Relaxed structures from a DFT study of a C dangling bond (backed by three Si) near the interface of SiO2 on the polar faces of 4H-SiC

They can include metastable forms and reference structures, such as a clean host or a free molecule. Learned potentials proposed many of the starting structures, and made any amorphous part.

A periodic cell (C182H15O126Si240, charge -1), relaxed in HSE06:
563
Lattice="10.6704 11.089 0 -11.524 11.089 0 -0.8096 0.6209 25.9901" pbc="T T T"
C 4.062 4.632 0.509
C 3.631 15.722 0.516
C 3.166 7.625 0.638
C 2.739 18.71 0.642
C 0.972 5.301 0.738
C -4.944 6.862 0.719
C 6.154 6.855 0.71
C -2.828 9.034 0.717
C 8.271 9.03 0.715
C 7.535 12.136 0.746
C -6.59 12.727 0.655
C 4.506 12.721 0.662
C 0.539 16.387 0.736
C 1.888 2.38 0.776
C -1.083 3.052 0.805
C -1.914 6.067 0.819
C 0.18 8.291 0.818
C -5.794 9.816 0.799
C 5.303 9.814 0.795
C -8.778 10.559 0.776
C 2.313 10.562 0.775
C -0.677 11.207 0.784
C 10.424 11.201 0.783
C -3.567 12.125 0.75
C 1.454 13.472 0.778
C -1.523 14.143 0.809
C -4.495 14.978 0.79
C 6.604 14.979 0.795
C -2.344 17.156 0.817
C -0.245 19.376 0.822
Si 2.764 5.845 1.176
Si -7.887 13.99 1.236
Si 3.194 13.985 1.245
Si 2.318 16.938 1.183
Si -6.224 8.088 1.345
Si 4.88 8.073 1.338
Si -4.068 10.337 1.293
Si 7.032 10.323 1.281
Si -4.911 13.327 1.324
Si -5.739 16.169 1.273
Si 5.306 16.218 1.306
Si 0.61 3.579 1.397
Si -2.361 4.319 1.403
Si -0.225 6.585 1.447
Si -3.245 7.325 1.359
Si 1.894 8.817 1.354
Si -1.119 9.505 1.386
Si 4.032 11.039 1.372
Si -7.058 11.055 1.37
Si -10.062 11.751 1.393
Si 1.025 11.753 1.395
Si 6.168 13.263 1.364
Si 0.161 14.667 1.397
Si -2.858 15.398 1.367
Si -0.664 17.667 1.449
Si -3.676 18.4 1.353
Si 1.466 19.908 1.356
Si -1.545 20.585 1.389
Si -1.903 12.461 1.512
Si 9.206 12.453 1.511
C 2.749 5.843 3.132
C 2.323 16.93 3.135
C -3.223 7.318 3.242
C -6.222 8.071 3.228
C 4.875 8.072 3.224
C 1.903 8.805 3.241
C -4.066 10.308 3.208
C 7.033 10.312 3.2
C -4.931 13.227 3.246
C 6.166 13.239 3.248
C -7.902 13.987 3.168
C 3.193 13.987 3.172
C -5.806 16.209 3.208
C 5.299 16.2 3.206
C -3.651 18.407 3.239
C 1.478 19.893 3.243
C 0.62 3.608 3.275
C -2.363 4.356 3.274
C -0.223 6.572 3.299
C -1.1 9.522 3.269
C -7.063 11.036 3.251
C 4.033 11.036 3.251
C -10.055 11.756 3.272
C 1.04 11.757 3.274
C -1.924 12.478 3.348
C 9.175 12.476 3.344
C 0.191 14.698 3.276
C -2.779 15.451 3.274
C -0.647 17.66 3.302
C -1.526 20.609 3.27
Si 2.347 4.125 3.823
Si 4.451 6.336 3.826
Si -4.507 8.573 3.841
Si 6.59 8.566 3.836
Si -6.204 14.478 3.835
Si 4.88 14.475 3.848
Si 1.91 15.213 3.826
Si -4.091 16.673 3.849
Si 4.018 17.43 3.828
Si 0.212 1.895 3.926
Si -0.651 4.843 3.897
Si -3.661 5.595 3.859
Si 1.499 7.07 3.853
Si -1.517 7.805 3.892
Si -7.492 9.31 3.869
Si 3.606 9.304 3.868
Si 0.616 10.026 3.885
Si 8.724 10.748 3.904
Si -2.375 10.754 3.905
Si -5.353 11.524 3.866
Si 5.742 11.515 3.866
Si -8.336 12.271 3.859
Si 2.755 12.267 3.861
Si -0.222 12.986 3.927
Si -3.234 13.731 3.885
Si 7.871 13.721 3.896
Si -1.088 15.931 3.897
Si 1.067 18.16 3.856
Si -1.947 18.888 3.89
Si 0.191 21.114 3.885
C 2.343 4.126 5.737
C 4.449 6.346 5.735
C -4.509 8.564 5.741
C 6.588 8.565 5.738
C -6.212 14.469 5.746
C 4.885 14.469 5.749
C 1.917 15.214 5.738
C -4.084 16.686 5.749
C 4.025 17.432 5.733
C 0.2 1.897 5.8
C -0.655 4.849 5.775
C -3.657 5.595 5.75
C 1.492 7.073 5.75
C -1.514 7.807 5.775
C -7.491 9.304 5.765
C 3.605 9.305 5.763
C 0.62 10.029 5.78
C -2.375 10.754 5.786
C 8.722 10.754 5.784
C -5.357 11.502 5.763
C 5.741 11.505 5.758
C -8.34 12.262 5.764
C 2.756 12.262 5.764
C -0.227 12.986 5.802
C -3.229 13.721 5.775
C 7.869 13.72 5.776
C -1.079 15.939 5.78
C 1.067 18.162 5.752
C -1.941 18.896 5.774
C 0.193 21.118 5.78
Si 0.642 3.629 6.38
Si -2.37 4.361 6.373
Si 2.763 5.844 6.382
Si -0.216 6.579 6.37
Si -3.234 7.328 6.362
Si -6.214 8.067 6.371
Si 4.883 8.066 6.37
Si 1.906 8.798 6.388
Si -1.089 9.532 6.399
Si -4.085 10.278 6.397
Si 7.013 10.275 6.395
Si -7.06 11.026 6.391
Si 4.035 11.025 6.39
Si -10.041 11.757 6.403
Si 1.053 11.758 6.404
Si -1.949 12.486 6.384
Si 9.152 12.483 6.386
Si -4.94 13.227 6.373
Si 6.157 13.225 6.377
Si -7.908 13.982 6.384
Si 3.184 13.981 6.387
Si 0.212 14.718 6.381
Si -2.798 15.45 6.368
Si -5.796 16.2 6.355
Si 5.301 16.2 6.36
Si 2.335 16.932 6.383
Si -0.643 17.666 6.37
Si -3.662 18.413 6.359
Si 1.48 19.886 6.389
Si -1.515 20.618 6.398
C -0.212 6.582 8.247
C -3.236 7.333 8.238
C -5.799 16.202 8.243
C 5.299 16.202 8.244
C -0.638 17.672 8.248
C -3.663 18.423 8.237
C 0.645 3.629 8.259
C -2.366 4.358 8.251
C 2.758 5.842 8.281
C -6.211 8.065 8.267
C 4.886 8.066 8.267
C -9.19 8.798 8.281
C 1.907 8.798 8.28
C -1.086 9.536 8.284
C -4.083 10.28 8.29
C 7.013 10.281 8.288
C -7.064 11.022 8.289
C 4.034 11.022 8.288
C -10.045 11.76 8.294
C 1.053 11.76 8.294
C -1.948 12.48 8.258
C 9.15 12.48 8.258
C -4.944 13.216 8.26
C 6.154 13.216 8.26
C -7.911 13.975 8.286
C 3.187 13.975 8.287
C 0.219 14.717 8.261
C -2.793 15.447 8.251
C 2.332 16.931 8.281
C -1.513 20.625 8.284
Si -1.056 3.106 8.846
Si -1.934 6.116 8.822
Si -1.484 14.195 8.846
Si -4.533 14.947 8.831
Si 6.564 14.947 8.833
Si -2.362 17.204 8.821
Si 1.053 5.347 8.909
Si -4.934 6.832 8.886
Si -7.909 7.566 8.915
Si 3.189 7.566 8.914
Si 0.198 8.301 8.899
Si -2.801 9.047 8.902
Si -5.789 9.785 8.92
Si 5.308 9.784 8.92
Si -8.765 10.524 8.915
Si 2.332 10.523 8.914
Si -11.761 11.266 8.906
Si -0.665 11.267 8.906
Si -3.65 12.008 8.913
Si 7.447 12.007 8.914
Si -6.641 12.742 8.937
Si 4.455 12.741 8.938
Si -9.613 13.491 8.922
Si 1.483 13.491 8.923
Si -7.49 15.698 8.914
Si 3.606 15.698 8.916
Si 0.625 16.436 8.909
Si -5.36 17.92 8.884
Si -0.229 19.39 8.899
Si -3.228 20.135 8.9
C -1.044 3.093 10.707
C -1.935 6.121 10.67
C -1.471 14.182 10.707
C -4.541 14.937 10.683
C 6.556 14.937 10.683
C -2.361 17.21 10.67
C 1.052 5.342 10.818
C -4.932 6.83 10.783
C -7.904 7.568 10.82
C 3.193 7.568 10.82
C 0.194 8.295 10.789
C -2.802 9.045 10.796
C -5.788 9.784 10.825
C 5.309 9.785 10.824
C -8.77 10.524 10.803
C 2.328 10.524 10.803
C -11.765 11.274 10.797
C -0.668 11.274 10.797
C -3.646 12.012 10.824
C 7.451 12.012 10.824
C -9.616 13.499 10.828
C 1.482 13.499 10.829
C -7.486 15.698 10.822
C 3.611 15.698 10.822
C 0.625 16.431 10.818
C -5.358 17.92 10.782
C -0.233 19.384 10.79
C -3.229 20.135 10.795
C -6.644 12.739 10.867
C 4.453 12.739 10.867
Si -2.365 4.354 11.087
Si -2.792 15.443 11.086
Si -1.51 1.426 11.449
Si -5.326 5.093 11.384
Si 2.764 5.843 11.45
Si -0.258 6.561 11.393
Si -3.215 7.299 11.383
Si -9.201 8.799 11.415
Si 1.897 8.799 11.415
Si -1.084 9.543 11.391
Si -4.078 10.281 11.436
Si 7.02 10.28 11.436
Si -10.052 11.765 11.404
Si 1.045 11.764 11.404
Si -1.937 12.515 11.45
Si -4.919 13.254 11.446
Si 6.178 13.254 11.447
Si -5.753 16.182 11.383
Si 2.337 16.932 11.45
Si -0.685 17.65 11.392
Si -3.642 18.388 11.382
Si -1.511 20.632 11.391
Si 0.604 3.622 11.453
Si -6.197 8.061 11.46
Si 4.901 8.06 11.459
Si -7.076 10.999 11.478
Si 4.022 10.998 11.478
Si -7.923 13.991 11.497
Si 3.174 13.99 11.497
Si 0.176 14.71 11.453
C -2.358 4.337 12.81
C -2.785 15.426 12.809
C -5.28 5.081 13.264
C -0.286 6.531 13.293
C -3.197 7.268 13.278
C -9.22 8.796 13.29
C 1.878 8.796 13.289
C -1.081 9.557 13.26
C -4.078 10.28 13.325
C 7.019 10.28 13.324
C -10.049 11.767 13.261
C 1.049 11.766 13.262
C -5.707 16.17 13.263
C -0.713 17.619 13.293
C -3.624 18.357 13.277
C -1.508 20.646 13.26
C -1.515 1.452 13.426
C 0.563 3.626 13.406
C 2.784 5.858 13.355
C -6.179 8.055 13.402
C 4.919 8.055 13.402
C -7.078 10.98 13.402
C 4.019 10.98 13.401
C -1.942 12.541 13.427
C -4.904 13.267 13.378
C 6.194 13.267 13.378
C 0.136 14.714 13.407
C 2.357 16.947 13.354
C -7.943 14.011 13.46
C 3.155 14.011 13.46
Si -0.904 4.792 13.838
Si -3.46 5.435 13.785
Si -1.502 7.813 13.839
Si -1.332 15.881 13.838
Si -3.886 16.524 13.784
Si -1.929 18.902 13.839
Si -2.742 2.881 13.868
Si -6.543 6.298 13.916
Si 4.555 6.298 13.915
Si 1.42 7.071 13.889
Si -10.48 10.046 13.878
Si 0.617 10.045 13.878
Si -2.369 10.774 13.924
Si 8.728 10.774 13.924
Si -3.169 13.97 13.868
Si 0.993 18.16 13.889
Si 0.223 1.873 13.988
Si 2.245 4.197 14.039
Si -4.434 8.526 13.954
Si 6.664 8.525 13.954
Si -7.543 9.215 14.03
Si 3.555 9.215 14.029
Si -5.355 11.519 13.962
Si 5.742 11.519 13.962
Si -8.364 12.236 13.958
Si 2.733 12.236 13.958
Si -0.203 12.961 13.988
Si -6.176 14.505 13.955
Si 4.921 14.504 13.955
Si 1.818 15.286 14.037
C -2.378 4.406 15.126
C -2.805 15.495 15.126
H 1.259 7.143 15.337
H 0.833 18.23 15.337
O -6.305 6.162 15.544
O 4.793 6.163 15.544
O -1.559 7.941 15.47
O -10.43 10.213 15.523
O 0.668 10.212 15.523
O -1.985 19.031 15.469
O 0.424 1.656 15.648
O -4.106 8.56 15.585
O 6.992 8.56 15.584
O -7.773 8.939 15.648
O 3.325 8.94 15.647
O -2.363 10.51 15.554
O 8.735 10.51 15.554
O -5.459 11.535 15.579
O 5.639 11.537 15.579
O -8.576 12.116 15.587
O 2.522 12.116 15.588
O -0.002 12.744 15.649
O -6.011 14.721 15.585
O 5.085 14.719 15.586
O 1.988 4.487 15.655
O 1.562 15.576 15.653
Si -2.611 9 16.119
Si -3.036 20.089 16.119
H -2.396 4.447 16.211
Si -9.999 11.632 16.213
Si 1.099 11.63 16.214
H -2.824 15.536 16.211
Si -6.34 16.005 16.512
Si 4.755 16.004 16.512
H -0.706 1.769 17.082
Si 2.397 5.137 17.09
O 2.442 6.752 17.082
Si -8.027 8.249 17.109
Si 3.073 8.248 17.107
Si -5.312 11.845 17.143
Si 5.789 11.841 17.143
H -1.136 12.856 17.082
Si 1.969 16.226 17.089
O 2.013 17.841 17.084
O -4.08 12.866 17.328
O 7.019 12.865 17.33
O -7.647 15.661 17.395
O 3.448 15.662 17.396
O -4.833 5.278 17.648
O -5.258 16.371 17.647
O -2.35 8.942 17.686
O -6.646 12.563 17.732
O 4.454 12.554 17.737
O -2.774 20.032 17.685
O -6.573 8.194 17.797
O 4.529 8.191 17.792
O -9.88 11.492 17.813
O 1.219 11.489 17.814
O -1.084 1.553 17.944
O -5.046 10.413 17.864
O 6.06 10.409 17.86
O -1.513 12.639 17.943
O -9.026 9.098 18.058
O 2.076 9.096 18.058
O 1.508 4.599 18.327
O 1.077 15.682 18.322
Si -2.922 13.248 18.387
Si 8.177 13.248 18.388
O -2.39 3.781 18.512
O -2.815 14.87 18.509
Si -5.531 9.077 18.643
Si 5.572 9.073 18.637
O -2.161 6.48 18.71
O -2.58 17.57 18.709
Si -2.715 7.989 18.933
Si -9.625 10.322 18.934
Si 1.475 10.318 18.935
Si -3.137 19.077 18.932
O -4.326 8.079 19.04
O -4.748 19.165 19.037
Si -6.98 13.314 19.133
Si 4.117 13.308 19.135
Si -5.229 5.038 19.242
Si -5.652 16.131 19.242
O -8.538 13.705 19.273
O 2.557 13.698 19.267
O -6.047 14.579 19.404
O 5.046 14.576 19.406
Si -2.412 5.074 19.488
Si -2.834 16.163 19.486
Si 1.454 14.805 19.647
Si 1.884 3.724 19.655
H -6.279 5.937 19.712
O 0.068 10.016 19.656
H -6.702 17.03 19.712
O -0.36 21.11 19.657
O -3.351 12.55 19.781
O 7.751 12.548 19.783
O -6.241 9.56 19.995
O 4.859 9.56 19.986
O -3.889 5.23 20.129
O -8.588 10.666 20.15
O -4.31 16.322 20.126
O 0.526 3.02 20.184
O 2.51 10.66 20.153
O 0.099 14.102 20.181
O -2.052 8.596 20.257
O -6.565 12.256 20.268
O 4.526 12.255 20.277
O -2.478 19.687 20.258
O -1.743 15.94 20.646
O -1.323 4.853 20.65
Si -7.043 10.776 20.67
Si 4.057 10.769 20.669
Si -1.007 9.687 20.817
Si -1.432 20.775 20.82
O 2.435 4.665 20.879
O 2.011 15.748 20.868
Si -0.512 3.604 21.295
O -1.851 10.976 21.305
O 9.248 10.975 21.313
Si -2.852 12.252 21.283
Si 8.25 12.253 21.285
Si -0.94 14.688 21.293
O -1.549 2.46 21.733
O -1.978 13.546 21.729
O 1.05 6.696 21.762
O 0.634 17.783 21.763
O -0.243 9.009 22.07
O -0.663 20.093 22.069
Si 1.663 5.252 22.189
O -6.588 10.704 22.219
O 4.524 10.687 22.216
O -4.175 12.023 22.204
O 6.923 12.03 22.205
Si 1.235 16.333 22.175
O 0.417 4.22 22.487
O -0.004 15.302 22.481
Si 0.2 7.633 22.771
Si -0.228 18.715 22.77
Si -5.475 11.54 23.073
Si 5.628 11.529 23.071
O -1.121 6.791 23.229
O -1.543 17.87 23.222
O 2.528 5.516 23.522
O 2.12 16.579 23.505
O 4.794 12.656 23.842
O -6.284 12.674 23.851
O 1.152 7.926 24.048
O 0.727 18.998 24.049
O -2.26 4.459 24.128
O -2.688 15.557 24.127
O -7.459 14.781 24.191
O 3.7 14.788 24.248
O -1.344 2.028 24.34
O -6.019 5.995 24.331
O -7.163 8.182 24.291
O -4.418 8.247 24.313
O 3.946 8.221 24.298
O -4.948 10.636 24.288
O 6.175 10.657 24.299
O -1.76 13.151 24.341
O -6.47 17.104 24.276
O -4.847 19.339 24.299
O -8.724 10.108 24.353
O 2.364 10.124 24.35
O -2.398 10.4 24.361
O -11.095 11.254 24.357
O -0.013 11.267 24.358
O -8.881 12.655 24.379
O 2.199 12.675 24.387
O -2.81 21.465 24.361
Si -1.502 5.875 24.498
Si -1.935 16.966 24.501
Si -7.829 16.259 24.616
Si 3.256 16.262 24.622
Si -5.779 7.517 24.844
Si 5.319 7.507 24.836
Si -8.658 8.558 24.785
Si 2.445 8.57 24.781
Si -7.438 13.307 24.767
Si 3.653 13.291 24.768
Si -3.788 9.685 24.854
Si 7.316 9.67 24.852
Si -9.593 11.322 24.925
Si 1.487 11.329 24.924
Si 9.634 11.627 24.913
Si -1.479 11.658 24.912
Si -2.299 3.121 25.073
Si -2.753 14.223 25.081
O -0.097 5.666 25.316
O -0.522 16.753 25.315
O -2.543 6.758 25.377
O -4.03 13.149 25.361
O 7.018 13.237 25.361
O -2.941 17.886 25.378
H 0.996 3.009 25.672
H -0.649 8.869 25.714
H 4.464 10.444 25.693
H -6.628 10.45 25.696
H 0.559 14.1 25.675
H 5.823 15.588 25.691
H -1.077 19.949 25.718
